Relaxed surfaces of Ga2GeSe (I-42d)

Miller indices refer to the conventional cell with roughly a = 5.7 Å, c = 11.5 Å. A slab's termination, or an adsorbate's site, needn't be the most stable one. Unless it was free, the lattice is the bulk crystal's, which may come from another functional.

A (102) slab (24 Ga, 12 Ge and 12 Se atoms), relaxed in r2SCAN+rVV10:
48
Lattice="5.7036 0 0 0 16.2192 0 0 0 24.2471" pbc="T T F"
Ge 3.021 10.151 6.524
Ge 3.094 6.089 6.612
Se 2.855 2.028 7.041
Se 2.847 14.245 6.987
Ga 1.87 8.151 7.347
Ga 1.799 4.27 7.549
Ga 1.697 11.967 7.455
Ga 1.647 16.216 7.673
Ga 4.167 10.171 8.716
Ga 3.968 6.123 8.946
Ge 5.589 12.121 9.016
Ga 4.315 14.166 9.006
Se 5.63 8.099 9.059
Ge 5.527 0.02 9.194
Ga 4.17 2.013 9.211
Se 5.609 4.072 9.168
Se 2.767 10.136 10.996
Ga 1.344 0.123 11.108
Ge 2.777 6.115 11.068
Ga 1.212 12.132 11.054
Se 2.752 14.203 11.064
Ge 2.759 2.079 11.171
Ga 1.441 4.105 11.245
Ga 1.317 8.039 11.207
Ga 4.169 6.218 13.04
Ga 4.293 10.151 13.002
Ge 5.611 12.177 13.076
Ga 4.196 14.134 13.139
Se 5.604 0.054 13.183
Ga 4.064 2.125 13.193
Ge 5.629 8.142 13.179
Se 5.619 4.12 13.251
Ga 1.319 12.244 15.036
Se 2.757 10.185 15.079
Ge 2.675 14.236 15.053
Ga 1.463 0.09 15.241
Ge 2.737 2.136 15.231
Se 2.778 6.158 15.188
Ga 1.116 8.134 15.301
Ga 1.315 4.086 15.531
Ga 4.499 14.26 16.575
Ga 4.651 9.987 16.698
Ga 4.549 2.29 16.792
Ga 4.721 6.106 16.9
Se 0.004 12.229 17.206
Se 5.699 0.012 17.26
Ge 0.242 8.167 17.635
Ge 0.169 4.106 17.724

A (211) slab (20 Ga, 10 Ge and 10 Se atoms), relaxed in r2SCAN+rVV10 with the first 14 atoms held:
40
Lattice="7.0356 0 0 0.1 10.7029 0 0 0 25.9764" pbc="T T F"
Ga 4.75 10.045 10.965
Ge 5.93 5.362 11.328
Ga 3.641 6.095 11.535
Ge 4.724 1.541 11.951
Ga 2.436 2.21 12.315
Se 3.618 8.423 12.574
Ga 1.232 9.221 12.99
Se 2.412 4.602 13.196
Ga 7.062 5.464 13.455
Ge 1.206 0.781 13.819
Ga 5.953 1.514 14.025
Ge 0.1 7.663 14.442
Ga 4.847 8.332 14.805
Se 5.93 3.843 15.064
Ge 6.963 9.97 6.76
Se 6.158 7.579 7.502
Ga 4.998 0.513 7.762
Se 4.834 2.978 8.089
Ga 3.899 7.748 8.34
Ge 3.409 9.989 8.906
Ga 1.063 10.515 8.926
Ga 2.749 3.797 9.003
Ge 2.405 6.154 9.385
Ga 7.084 6.832 9.729
Se 1.142 2.222 9.98
Ga 5.829 3.104 10.466
Se 7.105 9.137 10.769
Se 4.717 0.026 15.629
Ga 3.601 4.679 15.587
Ga 2.297 0.832 15.98
Ge 3.637 6.969 16.423
Ga 1.333 7.66 16.544
Ge 2.284 3.105 16.923
Ga 6.977 3.701 17.522
Se 1.476 9.914 17.595
Ga 5.381 7.879 17.9
Ga 6.076 10.45 17.946
Se 0.131 6.217 18.262
Ga 4.043 2.612 18.455
Ge 6.158 1.964 19.28

A (112) slab (16 Ga, 8 Ge and 8 Se atoms), relaxed in r2SCAN+rVV10 with the first 12 atoms held:
32
Lattice="7.0356 0 0 0 8.0661 0 0 0 27.1586" pbc="T T F"
Ge 2.412 0 11.17
Ge 5.93 2.017 11.17
Se 2.412 4.033 11.17
Se 5.93 6.05 11.17
Ga 6.003 2.101 13.579
Ga 2.486 7.981 13.579
Ga 2.388 4.118 13.718
Ga 5.906 5.965 13.718
Se 0.1 0 14.475
Se 3.618 2.017 14.475
Ge 0.1 4.033 14.475
Ge 3.618 6.05 14.475
Ga 0.308 4.209 7.677
Ga 3.365 5.997 7.694
Ge 1.01 6.494 7.65
Se 1.198 1.932 7.849
Ga 3.599 2.08 7.788
Ge 4.882 4.106 7.8
Se 4.805 8.045 7.885
Ga 1.271 6.183 10.122
Ga 4.792 3.956 10.288
Ga 4.702 0.078 10.417
Ga 1.193 1.929 10.408
Ga 3.616 6.353 16.836
Ga 6.936 0.211 17.03
Ga 6.985 4.396 16.986
Ga 3.608 2.097 17.068
Ge 1.159 2.347 17.235
Se 1.231 6.316 17.836
Se 4.687 4.281 17.872
Ge 4.723 0.156 18.068
Ga 3.791 6.529 19.863
